Relaxed point defects in Ba2Ca2Bi2S (I4/mmm)

Each is one defect in a periodic cell, named by the atoms that it adds and removes. Nearby atoms may have rearranged, and its site needn't be the most stable one. Unless it was free, the lattice is the bulk crystal's, which may come from another functional.

S in place of one Ba atom (Ba15Bi16Ca16S9, charge -4), loosely relaxed in r2SCAN+rVV10:
56
Lattice="-10.5252 0 0 0 -10.5252 0 -5.2626 -5.2626 18.176" pbc="T T T"
Ca -7.931 -10.495 0.128
S -0.027 -10.391 0.053
Ca -0.207 -2.578 0.055
Bi -2.817 -7.653 2.136
Bi -2.731 -2.923 2.089
Bi -7.91 -2.63 2.201
Bi -7.832 -7.894 2.34
Ca -10.622 -9.874 2.773
Ba -10.61 -5.364 2.931
Ba -5.28 -5.222 3.049
Ba -5.008 -10.55 3.096
S -2.201 -10.514 4.223
Ba -2.402 -2.508 5.73
Ba -2.555 -8.003 5.789
Ba -7.909 -2.477 5.777
Ba -7.822 -7.953 5.872
Bi -10.416 -5.238 6.637
Bi -5.212 -5.232 6.707
Bi -10.243 -10.457 6.848
Bi -5.276 -10.505 6.822
Ca -12.946 -5.227 8.83
Ca -7.933 -5.223 8.916
Ca -5.186 -2.718 8.9
S -7.812 -13.131 9.006
Ca -10.437 -12.973 8.98
Ca -2.67 -10.49 9.012
Ca -10.44 -7.98 8.997
S -13.082 -7.856 9.007
Ca -5.189 -7.729 8.971
S -13.072 -2.597 8.965
Ca -7.702 -10.485 9.081
S -7.808 -7.838 9.084
Bi -10.481 -10.48 11.328
Bi -10.474 -5.238 11.279
Bi -5.171 -10.49 11.356
Bi -5.185 -5.214 11.353
Ba -13.102 -13.151 12.125
Ba -7.844 -13.156 12.126
Ba -13.132 -7.823 12.163
Ba -7.808 -7.814 12.2
Ba -10.567 -10.484 14.915
Ba -5.251 -10.579 15.034
Ba -10.555 -5.223 14.951
Ba -5.217 -5.094 15.11
Bi -8.055 -13.099 15.606
Bi -13.072 -13.127 15.675
Bi -7.894 -7.814 15.743
Bi -13.193 -7.814 15.763
Ca -7.924 -10.707 18.001
S -5.304 -10.551 18.041
S -10.604 -10.497 17.998
S -10.516 -15.749 18.087
Ca -7.871 -15.302 18.058
Ca -10.707 -13.112 18.145
Ca -13.242 -10.512 18.111
Ca -10.393 -7.871 18.117

S in place of one Ba atom (Ba15Bi16Ca16S9, charge -3, atomic moments summing to 0.6 μB), loosely relaxed in r2SCAN+rVV10:
56
Lattice="-10.5252 0 0 0 -10.5252 0 -5.2626 -5.2626 18.176" pbc="T T T"
S -5.141 -10.461 0.011
S -10.498 -10.424 0.172
Ca -2.512 -10.016 0.619
Bi -2.713 -3.042 2.165
Bi -7.967 -2.525 2.239
Bi -7.824 -7.896 2.343
Bi -2.944 -7.319 2.304
Ba -10.554 -5.419 2.947
Ca -10.083 -10.416 2.964
Ba -5.453 -5.123 3.101
Ba -5.326 -10.489 3.159
S -2.234 -10.504 3.447
Ba -2.44 -2.312 5.636
Ba -2.513 -8.158 5.677
Ba -7.896 -2.596 5.832
Ba -7.84 -7.848 5.863
Bi -10.44 -5.224 6.638
Bi -10.285 -10.473 6.677
Bi -5.249 -5.214 6.714
Bi -5.249 -10.502 6.782
Ca -12.992 -5.22 8.739
S -13.105 -7.853 8.939
Ca -5.209 -2.725 8.934
S -13.099 -2.585 8.905
S -7.842 -13.119 9.02
Ca -10.472 -13.001 8.97
Ca -7.724 -10.485 9.014
Ca -10.473 -7.954 8.979
S -7.837 -7.851 9.047
Ca -5.208 -7.705 8.957
Ca -7.945 -5.222 8.997
Ca -2.718 -10.482 9.078
Bi -10.508 -10.474 11.273
Bi -5.2 -10.487 11.342
Bi -10.496 -5.231 11.278
Bi -5.232 -5.206 11.369
Ba -13.114 -13.201 12.123
Ba -7.872 -13.116 12.161
Ba -13.157 -7.761 12.163
Ba -7.815 -7.846 12.188
Ba -10.571 -10.474 14.893
Ba -5.238 -10.591 15.019
Ba -10.424 -5.225 15.001
Ba -5.349 -5.054 15.212
Bi -13.025 -13.16 15.673
Bi -8.024 -13.115 15.689
Bi -7.871 -7.909 15.736
Bi -13.169 -7.794 15.788
Ca -7.909 -10.685 17.923
Ca -13.232 -10.656 18.045
S -10.604 -10.453 18.021
Ca -13.134 -15.639 18.105
Ca -10.585 -13.079 18.128
S -5.289 -10.576 18.062
Ca -10.398 -7.839 18.071
Ca -5.37 -7.872 18.157

S in place of one Ca atom (Ba16Bi16Ca15S9, charge -2), loosely relaxed in r2SCAN+rVV10:
56
Lattice="-10.5252 0 0 0 -10.5252 0 -5.2626 -5.2626 18.176" pbc="T T T"
S -0.025 -10.496 0.004
S -0.021 -5.319 0.01
Ca -0.363 -2.641 0.043
S -5.152 -0.032 0.05
S -5.181 -5.232 0.07
Ca -7.896 -5.114 0.186
Ca -4.718 -2.637 0.235
Ca -7.892 -0.139 0.162
Ca -5.579 -7.892 0.284
Bi -2.75 -7.885 2.335
Bi -7.862 -2.621 2.414
Bi -7.834 -7.907 2.494
Bi -2.544 -2.648 2.572
Ba -10.584 -10.412 3.055
Ba -10.587 -5.4 3.059
Ba -5.169 -10.557 3.213
Ba -5.187 -5.237 3.219
Ba -2.603 -7.903 5.931
Ba -7.857 -7.906 5.987
Ba -7.872 -2.646 5.987
Ba -2.552 -2.643 6.032
Bi -10.471 -10.535 6.817
Bi -10.47 -5.282 6.823
Bi -5.21 -10.557 6.871
Bi -5.212 -5.261 6.87
Ca -13.09 -10.541 9.124
S -13.103 -7.909 9.09
Ca -10.465 -7.91 9.136
S -7.83 -7.911 9.145
Ca -5.206 -7.907 9.068
Ca -13.086 -5.277 9.113
Ca -10.447 -2.647 9.133
S -13.081 -13.172 9.187
S -7.826 -13.174 9.228
Ca -5.193 -13.174 9.217
Ca -7.832 -10.545 9.151
Ca -7.835 -5.278 9.17
Bi -10.463 -10.483 11.399
Bi -10.457 -5.341 11.425
Bi -5.186 -5.277 11.447
Bi -5.173 -10.542 11.455
Ba -13.216 -7.894 12.227
Ba -12.85 -13.186 12.314
Ba -7.741 -7.93 12.287
Ba -7.803 -13.155 12.475
Ba -10.742 -10.073 15.017
Ba -4.97 -10.612 15.126
Ba -10.667 -5.737 15.058
Ba -4.99 -5.194 15.102
Bi -9.553 -13.153 15.488
S -6.621 -13.168 15.667
Bi -7.857 -7.977 15.813
Bi -12.85 -13.176 15.876
Bi -13.31 -7.899 15.96
Ca -7.789 -14.967 17.714
Ca -7.825 -11.258 17.675

Bi in place of one S atom (Ba16Bi17Ca16S7, charge -1), relaxed in r2SCAN+rVV10:
56
Lattice="-10.5252 0 0 0 -10.5252 0 -5.2626 -5.2626 18.176" pbc="T T T"
Ca -7.776 -10.523 0.008
Ca -2.741 -10.514 0.018
Ca -10.522 -7.78 0.017
S -10.522 -5.263 0
S -5.26 -5.262 0
Bi -7.848 -7.851 2.346
Bi -2.671 -7.85 2.338
Bi -7.85 -2.671 2.337
Bi -2.67 -2.672 2.346
Ba -5.261 -10.526 3.161
Ba -10.52 -5.258 3.16
Ba -5.26 -5.263 3.162
Ba -10.519 -10.534 3.253
Ba -7.886 -7.883 5.932
Ba -2.639 -7.884 5.928
Ba -7.88 -2.642 5.929
Ba -2.641 -2.639 5.932
Bi -10.524 -10.524 6.833
Bi -5.261 -10.524 6.792
Bi -10.524 -5.262 6.792
Bi -5.261 -5.262 6.804
Ca -10.524 -13.154 9.083
Ca -13.152 -10.525 9.086
Ca -7.895 -10.525 9.084
S -13.155 -7.894 9.088
Ca -10.524 -7.897 9.086
S -7.892 -7.894 9.088
Ca -5.261 -7.89 9.089
Ca -7.889 -5.263 9.092
Ca -2.633 -5.262 9.089
S -13.155 -2.631 9.087
S -7.892 -2.631 9.088
Ca -5.261 -2.635 9.092
Bi -5.26 -5.263 11.34
Bi -10.523 -10.525 11.37
Bi -5.26 -10.525 11.382
Bi -10.523 -5.264 11.382
Ba -13.142 -13.149 12.243
Ba -7.903 -13.147 12.247
Ba -13.145 -7.904 12.248
Ba -7.897 -7.904 12.245
Ba -5.26 -5.256 14.914
Ba -10.523 -10.524 15.01
Ba -5.26 -10.528 15.016
Ba -10.522 -5.264 15.017
Bi -13.11 -13.115 15.83
Bi -7.932 -13.115 15.84
Bi -13.111 -7.937 15.838
Bi -7.933 -7.938 15.829
Ca -10.523 -13.143 18.17
Ca -13.142 -10.518 18.171
Ca -7.904 -10.53 18.172
Ca -5.275 -8.008 18.17
Ca -10.521 -7.905 18.172
Bi -15.783 -5.263 18.166
S -10.521 -5.262 18.173

Bi in place of one Ba atom (Ba15Bi17Ca16S8, charge +1), loosely relaxed in r2SCAN+rVV10:
56
Lattice="-10.5252 0 0 0 -10.5252 0 -5.2626 -5.2626 18.176" pbc="T T T"
S -10.469 -5.273 0.047
S -5.233 -0.012 0.016
Ca -10.41 -7.93 0.119
S -5.123 -5.273 0.065
Ca -10.394 -2.614 0.114
Ca -7.883 -10.542 0.281
Bi -2.497 -8.038 2.345
Bi -7.778 -7.852 2.326
Bi -7.76 -2.708 2.273
Bi -2.465 -2.467 2.402
Ba -5.205 -10.538 3.179
Ba -5.315 -5.269 3.191
Ba -10.37 -5.248 3.187
Bi -11.198 -10.471 3.387
Ba -7.981 -2.526 5.84
Ba -7.984 -7.996 5.868
Ba -2.696 -7.834 5.936
Ba -2.68 -2.671 5.943
Bi -10.749 -10.501 6.575
Bi -5.344 -10.517 6.784
Bi -10.583 -5.251 6.773
Bi -5.325 -5.247 6.759
S -7.963 -13.133 9.029
S -7.962 -7.9 9.027
Ca -5.322 -7.837 9.035
Ca -7.931 -5.254 8.981
Ca -5.322 -2.673 9.028
S -2.687 -13.147 9.079
Ca -2.775 -10.518 9.07
S -2.688 -7.888 9.073
Ca -10.585 -7.811 9.102
Ca -2.707 -5.255 9.074
Ca -10.584 -2.705 9.117
Ca -7.795 -10.517 9.207
Bi -10.556 -10.518 11.248
Bi -5.292 -10.522 11.4
Bi -10.561 -5.258 11.385
Bi -5.306 -5.259 11.356
Ba -13.197 -13.158 12.223
Ba -7.898 -13.201 12.247
Ba -13.19 -7.893 12.22
Ba -7.902 -7.851 12.229
Ba -10.524 -10.537 14.943
Ba -5.184 -10.526 15.026
Ba -10.569 -5.269 15.031
Ba -5.184 -5.262 15.018
Bi -7.869 -13.163 15.866
Bi -13.111 -13.14 15.859
Bi -13.111 -7.93 15.855
Bi -7.871 -7.906 15.859
Ca -7.798 -10.531 17.863
Ca -10.555 -13.176 18.073
Ca -10.563 -7.9 18.078
S -15.735 -5.274 18.066
Ca -7.839 -5.278 18.107
Ca -13.072 -10.537 18.154

Bi in place of one Ba atom (Ba15Bi17Ca16S8, charge -1), relaxed in r2SCAN+rVV10:
56
Lattice="-10.5252 0 0 0 -10.5252 0 -5.2626 -5.2626 18.176" pbc="T T T"
S -0.126 -5.277 0.009
S -5.349 -0.014 0.029
Ca -0.154 -7.944 0.189
Ca -0.176 -2.614 0.23
Ca -2.691 -10.536 0.358
Bi -7.986 -7.84 2.295
Bi -2.836 -7.808 2.267
Bi -7.971 -2.722 2.259
Bi -2.84 -2.745 2.305
Ba -5.458 -10.558 3.198
Ba -10.648 -5.294 3.166
Ba -5.284 -5.283 3.151
Bi -9.235 -10.521 3.625
Ba -2.501 -8.032 5.84
Ba -2.474 -2.473 5.837
Ba -7.825 -7.984 5.909
Ba -7.844 -2.527 5.898
Bi -10.435 -10.498 6.828
Bi -5.156 -10.51 6.816
Bi -10.463 -5.245 6.759
Bi -5.204 -5.25 6.756
S -13.099 -13.139 9.042
S -13.1 -7.877 9.045
Ca -5.205 -7.841 9.038
Ca -13.115 -5.245 8.961
Ca -7.817 -5.246 8.995
Ca -5.204 -2.643 9.02
S -7.839 -13.14 9.074
Ca -13.149 -10.508 9.129
Ca -7.809 -10.51 9.125
S -7.839 -7.878 9.08
Ca -10.473 -7.835 9.073
Ca -10.471 -2.651 9.083
Bi -10.496 -10.515 11.338
Bi -5.226 -10.514 11.396
Bi -10.492 -5.247 11.381
Bi -5.226 -5.249 11.361
Ba -13.165 -13.19 12.221
Ba -7.868 -13.172 12.229
Ba -7.877 -7.866 12.229
Ba -13.154 -7.849 12.218
Ba -10.572 -10.54 14.983
Ba -5.369 -10.527 15.045
Ba -5.384 -5.275 15.024
Ba -10.535 -5.27 15.055
Bi -13.235 -13.175 15.842
Bi -13.233 -7.898 15.835
Bi -7.989 -7.926 15.847
Bi -7.989 -13.151 15.852
Ca -13.295 -10.524 17.997
S -5.371 -5.283 18.044
Ca -10.584 -13.17 18.138
S -10.684 -10.539 18.145
Ca -10.567 -7.909 18.135
Ca -8.032 -10.548 18.156
Ca -13.277 -5.303 18.156

Bi in place of one Ba atom (Ba15Bi17Ca16S8, charge -3), loosely relaxed in r2SCAN+rVV10:
56
Lattice="-10.5252 0 0 0 -10.5252 0 -5.2626 -5.2626 18.176" pbc="T T T"
Ca -7.927 -10.531 0.214
Ca -10.537 -7.926 0.249
Ca -2.612 -10.533 0.286
Ca -10.535 -2.611 0.256
Bi -7.78 -7.774 2.206
Bi -2.768 -7.773 2.201
Bi -7.78 -2.759 2.193
Bi -2.768 -2.763 2.223
Ba -5.324 -10.523 3.126
Ba -10.528 -5.274 3.126
Ba -5.271 -5.266 3.104
Bi -10.474 -10.511 4.341
Ba -2.369 -8.153 5.751
Ba -8.139 -8.13 5.794
Ba -8.147 -2.377 5.759
Ba -2.362 -2.352 5.77
Bi -5.26 -5.264 6.673
Bi -5.256 -10.524 6.755
Bi -10.525 -5.257 6.756
Bi -10.516 -10.515 7.376
Ca -5.256 -7.825 8.826
Ca -7.819 -5.259 8.829
Ca -2.698 -5.265 8.812
Ca -5.263 -2.7 8.815
S -7.883 -7.885 9.046
S -2.634 -7.886 9.046
S -7.884 -2.636 9.05
S -2.637 -2.638 9.029
Ca -7.787 -10.525 9.204
Ca -2.729 -10.524 9.205
Ca -10.523 -7.787 9.207
Ca -10.522 -2.73 9.202
Bi -5.259 -5.265 11.325
Bi -10.522 -10.52 11.387
Bi -5.265 -10.525 11.403
Bi -10.516 -5.261 11.403
Ba -13.215 -13.224 12.209
Ba -7.83 -13.214 12.214
Ba -13.208 -7.838 12.213
Ba -7.825 -7.835 12.216
Ba -10.522 -10.534 14.953
Ba -5.267 -10.528 15.059
Ba -10.522 -5.27 15.061
Ba -5.28 -5.265 15.087
Bi -13.174 -13.172 15.797
Bi -7.887 -13.166 15.8
Bi -13.172 -7.882 15.8
Bi -7.89 -7.89 15.799
S -10.535 -10.525 17.996
Ca -10.534 -13.141 18.142
Ca -13.146 -10.533 18.142
Ca -7.92 -10.525 18.148
Ca -10.53 -7.913 18.147
S -5.272 -5.269 18.146
S -5.271 -10.531 18.155
S -10.529 -5.265 18.156

Bi in place of one Ba atom (Ba15Bi17Ca16S8, charge -2, atomic moments summing to 0.6 μB), relaxed in r2SCAN+rVV10:
56
Lattice="-10.5252 0 0 0 -10.5252 0 -5.2626 -5.2626 18.176" pbc="T T T"
S -5.32 -10.523 0.02
Ca -7.993 -0.016 0.042
Ca -0.129 -2.603 0.229
Ca -0.104 -7.927 0.257
Ca -2.671 -10.513 0.421
Bi -7.909 -7.772 2.228
Bi -7.908 -2.739 2.191
Bi -2.828 -7.774 2.265
Bi -2.842 -2.75 2.277
Ba -5.319 -5.271 3.099
Ba -10.57 -5.239 3.139
Ba -5.595 -10.547 3.184
Bi -9.646 -10.634 3.994
Ba -2.449 -8.073 5.785
Ba -2.411 -2.409 5.788
Ba -7.936 -8.026 5.86
Ba -7.909 -2.539 5.875
Bi -5.213 -5.269 6.722
Bi -5.176 -10.519 6.785
Bi -10.474 -5.257 6.753
Bi -10.467 -10.507 7.035
Ca -2.622 -5.257 8.912
S -13.108 -7.887 9.03
Ca -5.212 -7.848 8.966
Ca -7.803 -5.26 8.951
Ca -5.211 -2.663 8.961
S -13.106 -2.627 9.021
Ca -7.798 -10.524 9.142
Ca -2.661 -10.52 9.131
S -7.844 -7.889 9.066
Ca -10.479 -7.821 9.118
Ca -10.476 -2.688 9.12
S -7.841 -2.632 9.076
Bi -10.501 -10.521 11.335
Bi -5.227 -5.261 11.35
Bi -5.231 -10.523 11.388
Bi -10.496 -5.258 11.381
Ba -13.176 -13.205 12.211
Ba -7.849 -13.19 12.226
Ba -7.851 -7.859 12.22
Ba -13.172 -7.846 12.21
Ba -10.553 -10.538 14.974
Ba -5.331 -10.531 15.054
Ba -10.525 -5.262 15.066
Ba -5.362 -5.258 15.053
Bi -13.219 -13.171 15.812
Bi -7.959 -13.149 15.831
Bi -13.218 -7.879 15.818
Bi -7.953 -7.906 15.822
Ca -13.235 -10.525 18.072
S -10.617 -10.521 18.053
Ca -10.556 -7.901 18.135
S -5.351 -5.265 18.087
Ca -10.586 -13.145 18.152
Ca -7.992 -10.539 18.158
S -5.35 -10.529 18.164

Bi in place of one Ca atom (Ba16Bi17Ca15S8, charge -1, atomic moments summing to 1.1 μB), relaxed in r2SCAN+rVV10:
56
Lattice="-10.5252 0 0 0 -10.5252 0 -5.2626 -5.2626 18.176" pbc="T T T"
Bi -7.904 -2.626 2.297
Bi -2.627 -2.636 2.302
Bi -7.739 -7.882 2.402
Bi -2.787 -7.893 2.393
Ba -10.532 -10.434 3.091
Ba -10.515 -5.347 3.098
Ba -5.271 -10.542 3.154
Ba -5.264 -5.249 3.152
Ba -7.859 -7.892 5.935
Ba -2.668 -7.891 5.933
Ba -7.913 -2.627 5.916
Ba -2.619 -2.629 5.903
Bi -10.532 -10.524 6.763
Bi -5.261 -10.543 6.802
Bi -10.531 -5.266 6.759
Bi -5.261 -5.247 6.8
Ca -7.894 -10.524 9.077
Ca -2.633 -10.524 9.078
Ca -10.525 -7.895 9.068
S -7.892 -7.892 9.083
Ca -5.264 -7.892 9.087
S -2.635 -7.893 9.085
Ca -7.896 -5.262 9.078
Ca -2.632 -5.262 9.077
Ca -10.525 -2.631 9.068
S -7.897 -2.632 9.071
Ca -5.264 -2.632 9.088
S -2.629 -2.631 9.068
Bi -10.529 -10.507 11.354
Bi -5.259 -10.527 11.392
Bi -10.529 -5.278 11.354
Bi -5.261 -5.257 11.396
Ba -13.122 -13.16 12.219
Ba -7.934 -13.156 12.22
Ba -7.878 -7.898 12.239
Ba -13.174 -7.895 12.252
Ba -10.525 -10.505 14.997
Ba -10.532 -5.278 15
Ba -5.266 -10.617 15.064
Ba -5.281 -5.176 15.058
Bi -13.002 -13.156 15.755
Bi -8.052 -13.167 15.761
Bi -13.173 -7.888 15.851
Bi -7.896 -7.9 15.865
Ca -7.906 -15.721 18.172
Ca -13.177 -15.635 18.164
Ca -10.506 -13.156 18.166
Bi -5.293 -13.154 18.166
Ca -13.159 -10.664 18.162
Ca -7.887 -10.605 18.169
S -15.779 -10.457 18.17
S -10.525 -10.523 18.163
Ca -15.76 -7.892 18.165
Ca -10.568 -7.893 18.167
S -10.542 -5.264 18.166
S -5.281 -5.327 18.162

Bi in place of one Ca atom (Ba16Bi17Ca15S8, charge -3), loosely relaxed in r2SCAN+rVV10:
56
Lattice="-10.5252 0 0 0 -10.5252 0 -5.2626 -5.2626 18.176" pbc="T T T"
Ca -2.608 -10.195 0
Bi -10.52 -7.893 -0.001
Ca -5.262 -7.894 0
Ca -2.601 -5.562 0.009
S -10.512 -5.184 0.012
Ca -5.253 -2.632 -0.002
S -5.259 0 0.002
Bi -7.897 -2.613 2.327
Bi -2.616 -2.637 2.329
Bi -7.581 -7.881 2.539
Bi -2.939 -7.886 2.544
Ba -10.522 -10.297 3.027
Ba -10.5 -5.442 3.054
Ba -5.268 -10.545 3.169
Ba -5.258 -5.233 3.167
Ba -7.845 -7.892 5.949
Ba -7.946 -2.624 5.892
Ba -2.574 -2.625 5.894
Ba -2.668 -7.886 5.962
Bi -5.261 -10.555 6.836
Bi -10.52 -10.523 6.766
Bi -10.52 -5.267 6.766
Bi -5.259 -5.234 6.836
Ca -13.154 -10.526 9.087
Ca -7.891 -10.525 9.087
S -13.159 -7.893 9.117
Ca -10.522 -7.894 9.085
S -7.887 -7.893 9.112
Ca -5.26 -7.892 9.093
Ca -13.153 -5.262 9.086
Ca -7.892 -5.263 9.086
Ca -10.524 -2.635 9.079
S -7.896 -2.633 9.058
Ca -5.26 -2.631 9.088
S -2.624 -2.632 9.054
Bi -10.522 -10.496 11.337
Bi -10.523 -5.291 11.34
Bi -5.263 -10.527 11.406
Bi -5.262 -5.258 11.404
Ba -13.114 -13.164 12.204
Ba -7.937 -13.159 12.219
Ba -13.206 -7.902 12.28
Ba -7.836 -7.902 12.278
Ba -10.513 -10.503 14.998
Ba -10.523 -5.297 15
Ba -5.258 -10.752 15.14
Ba -5.281 -5.085 15.118
Bi -12.84 -13.166 15.631
Bi -8.201 -13.171 15.632
Bi -13.163 -7.887 15.845
Bi -7.881 -7.913 15.845
Ca -13.178 -15.5 18.166
Ca -13.171 -10.847 18.173
S -10.519 -10.526 18.167
Ca -5.262 -7.893 18.174
S -5.269 -5.339 18.159

Bi in place of one Ca atom (Ba16Bi17Ca15S8, charge -2, atomic moments summing to 0.5 μB), relaxed in r2SCAN+rVV10:
56
Lattice="-10.5252 0 0 0 -10.5252 0 -5.2626 -5.2626 18.176" pbc="T T T"
Bi -10.519 -7.895 -0.001
Ca -5.265 -7.894 -0.002
S -10.514 -5.192 0.01
S -5.258 -0.003 0.005
Ca -2.621 -10.324 0.069
Ca -2.617 -5.443 0.066
Bi -7.92 -2.616 2.32
Bi -2.638 -2.636 2.313
Bi -7.767 -7.884 2.382
Bi -2.978 -7.888 2.536
Ba -10.559 -10.355 3.058
Ba -10.545 -5.422 3.072
Ba -5.317 -10.547 3.172
Ba -5.319 -5.248 3.164
Ba -7.845 -7.895 5.921
Ba -7.941 -2.628 5.903
Ba -2.599 -2.631 5.901
Ba -2.679 -7.889 5.959
Bi -5.267 -10.554 6.822
Bi -10.524 -10.524 6.76
Bi -10.522 -5.269 6.763
Bi -5.267 -5.236 6.818
Ca -5.261 -13.156 9.092
Ca -13.154 -10.526 9.086
Ca -7.891 -10.525 9.086
S -13.158 -7.894 9.118
Ca -10.521 -7.895 9.079
S -7.888 -7.893 9.087
Ca -5.261 -7.892 9.093
Ca -13.153 -5.263 9.085
Ca -7.891 -5.263 9.086
Ca -10.522 -2.633 9.078
S -7.895 -2.632 9.084
S -2.624 -2.632 9.057
Bi -10.515 -10.496 11.35
Bi -5.258 -10.526 11.41
Bi -10.515 -5.29 11.353
Bi -5.259 -5.257 11.407
Ba -13.102 -13.162 12.212
Ba -7.937 -13.157 12.249
Ba -13.18 -7.895 12.285
Ba -7.841 -7.898 12.268
Ba -10.466 -10.504 14.998
Ba -10.462 -5.279 15.005
Ba -5.22 -10.695 15.113
Ba -5.234 -5.105 15.101
Bi -12.803 -13.162 15.635
Bi -8.015 -13.167 15.788
Bi -13.14 -7.89 15.85
Bi -7.86 -7.911 15.851
Ca -13.162 -15.624 18.106
Ca -13.158 -10.711 18.103
S -10.52 -10.523 18.165
Ca -10.515 -7.894 18.172
Ca -5.264 -7.895 18.172
S -5.266 -5.335 18.162

Ba in place of one S atom (Ba17Bi16Ca16S7, charge +2), loosely relaxed in r2SCAN+rVV10:
56
Lattice="-10.5252 0 0 0 -10.5252 0 -5.2626 -5.2626 18.176" pbc="T T T"
Ca -2.49 -10.524 0.042
S -5.218 -10.525 0.117
Ca -10.482 -7.983 0.133
S -10.477 -5.263 0.086
S -5.204 -5.262 0.082
Ca -2.572 -5.252 0.098
Ca -5.215 -2.628 0.144
Ca -10.476 -2.542 0.134
Ca -5.207 -7.897 0.153
Ca -7.847 -5.266 0.177
Ca -7.929 -10.521 0.348
Bi -2.567 -2.611 2.35
Bi -7.861 -7.885 2.397
Bi -2.566 -7.905 2.356
Bi -7.855 -2.637 2.399
Ba -10.517 -10.526 3.247
Ba -10.502 -5.269 3.25
Ba -5.174 -10.526 3.258
Ba -5.186 -5.262 3.251
Ba -2.573 -7.875 5.985
Ba -7.845 -7.824 5.972
Ba -7.852 -2.696 5.976
Ba -2.576 -2.654 5.984
Bi -10.499 -10.525 6.835
Bi -5.195 -10.529 6.839
Bi -10.479 -5.263 6.888
Bi -5.207 -5.265 6.881
Ca -7.848 -10.529 8.854
Ca -10.477 -13.159 9.103
S -7.844 -13.151 9.133
Ca -5.209 -13.154 9.1
Ca -13.104 -10.528 9.077
Ca -10.477 -7.894 9.105
S -7.843 -7.906 9.131
Ca -5.209 -7.898 9.098
Ca -13.111 -5.266 9.143
S -13.107 -13.164 9.172
S -13.106 -7.891 9.169
Ca -7.837 -5.265 9.247
Bi -10.542 -10.523 11.422
Bi -5.137 -10.525 11.42
Bi -10.504 -5.266 11.528
Bi -5.187 -5.261 11.537
Ba -7.826 -12.676 12.179
Ba -7.842 -8.377 12.183
Ba -13.107 -13.102 12.305
Ba -13.13 -7.955 12.301
Ba -7.845 -5.262 13.726
Ba -10.534 -10.534 15.138
Ba -5.153 -10.505 15.137
Ba -10.935 -5.271 15.259
Ba -4.778 -5.252 15.276
Bi -7.822 -13.137 15.907
Bi -7.828 -7.904 15.903
Bi -13.124 -13.102 16.017
Bi -13.115 -7.95 16.013

Ba in place of one S atom (Ba17Bi16Ca16S7, charge -2), loosely relaxed in r2SCAN+rVV10:
56
Lattice="-10.5252 0 0 0 -10.5252 0 -5.2626 -5.2626 18.176" pbc="T T T"
Ca -2.703 -10.499 0.021
Ca -0.02 -7.819 0.023
Ca -7.89 -5.273 0.003
Ca -5.247 -2.632 0.004
Bi -7.881 -7.889 2.317
Bi -2.656 -7.865 2.318
Bi -7.86 -2.66 2.309
Bi -2.633 -2.641 2.316
Ba -5.272 -10.515 3.145
Ba -10.531 -5.25 3.145
Ba -10.52 -10.525 3.164
Ba -5.259 -5.262 3.16
Ba -7.925 -7.923 5.915
Ba -2.611 -7.911 5.907
Ba -7.917 -2.605 5.904
Ba -2.597 -2.596 5.916
Bi -10.521 -10.526 6.785
Bi -5.265 -10.521 6.79
Bi -10.526 -5.258 6.79
Bi -5.265 -5.258 6.803
Ca -10.524 -13.143 9.106
Ca -13.145 -10.526 9.097
Ca -7.903 -10.525 9.105
S -13.154 -7.893 9.086
Ca -10.523 -7.903 9.096
S -7.892 -7.894 9.086
Ca -5.261 -7.885 9.077
Ca -7.88 -5.262 9.068
Ca -2.639 -5.261 9.076
S -13.154 -2.631 9.086
S -7.892 -2.631 9.086
Ca -5.26 -2.644 9.067
Bi -10.518 -10.529 11.37
Bi -5.257 -10.53 11.384
Bi -10.519 -5.266 11.385
Bi -5.262 -5.261 11.388
Ba -13.184 -13.191 12.258
Ba -7.865 -13.183 12.268
Ba -13.171 -7.877 12.265
Ba -7.858 -7.864 12.258
Ba -10.521 -10.526 15.012
Ba -5.249 -10.539 15.027
Ba -10.508 -5.273 15.027
Ba -5.26 -5.262 15.008
Bi -13.148 -13.147 15.857
Bi -7.918 -13.128 15.865
Bi -13.124 -7.923 15.856
Bi -7.9 -7.899 15.856
Ca -10.534 -13.155 18.169
S -15.784 -10.526 18.174
S -10.522 -10.525 18.174
Ca -7.892 -10.515 18.168
Ca -15.761 -7.971 18.153
Ba -15.785 -5.262 18.174
Ca -13.077 -5.289 18.154
S -10.521 -5.263 18.174

Ba in place of one S atom (Ba17Bi16Ca16S7, charge +3, atomic moments summing to 0.2 μB), loosely relaxed in r2SCAN+rVV10:
56
Lattice="-10.5252 0 0 0 -10.5252 0 -5.2626 -5.2626 18.176" pbc="T T T"
Ca -2.542 -10.526 0.041
S -5.221 -10.526 0.113
Ca -10.479 -7.93 0.139
S -10.474 -5.261 0.084
S -5.201 -5.265 0.081
Ca -2.57 -5.259 0.102
Ca -10.479 -2.59 0.139
Ca -5.214 -2.632 0.148
Ca -5.205 -7.898 0.154
Ca -7.844 -5.266 0.186
Ca -7.887 -10.519 0.337
Bi -2.538 -7.937 2.336
Bi -2.541 -2.588 2.335
Bi -7.887 -7.916 2.39
Bi -7.887 -2.607 2.385
Ba -5.181 -5.262 3.24
Ba -10.506 -10.524 3.338
Ba -5.176 -10.527 3.275
Ba -10.502 -5.265 3.259
Ba -2.574 -7.88 5.992
Ba -7.848 -7.827 5.977
Ba -7.851 -2.693 5.982
Ba -2.574 -2.644 5.994
Bi -10.498 -10.525 6.846
Bi -5.195 -10.526 6.84
Bi -10.48 -5.263 6.892
Bi -5.21 -5.263 6.875
Ca -7.846 -10.528 8.849
Ca -10.475 -13.159 9.104
S -7.842 -13.15 9.133
Ca -5.207 -13.148 9.104
Ca -13.103 -10.525 9.08
Ca -10.477 -7.892 9.109
S -7.842 -7.905 9.134
Ca -5.209 -7.902 9.101
Ca -13.111 -5.263 9.145
S -13.105 -13.162 9.167
S -13.106 -7.889 9.167
Ca -7.841 -5.264 9.244
Bi -10.542 -10.524 11.443
Bi -5.137 -10.524 11.424
Bi -10.517 -5.266 11.527
Bi -5.184 -5.259 11.549
Ba -7.82 -12.678 12.17
Ba -7.837 -8.381 12.172
Ba -13.101 -13.103 12.286
Ba -13.13 -7.947 12.286
Ba -7.861 -5.267 13.691
Ba -10.539 -10.535 15.134
Ba -5.15 -10.511 15.117
Ba -10.947 -5.267 15.227
Ba -4.795 -5.245 15.158
Bi -7.788 -13.169 15.933
Bi -7.794 -7.884 15.939
Bi -13.141 -7.921 16.041
Bi -13.138 -13.13 16.05
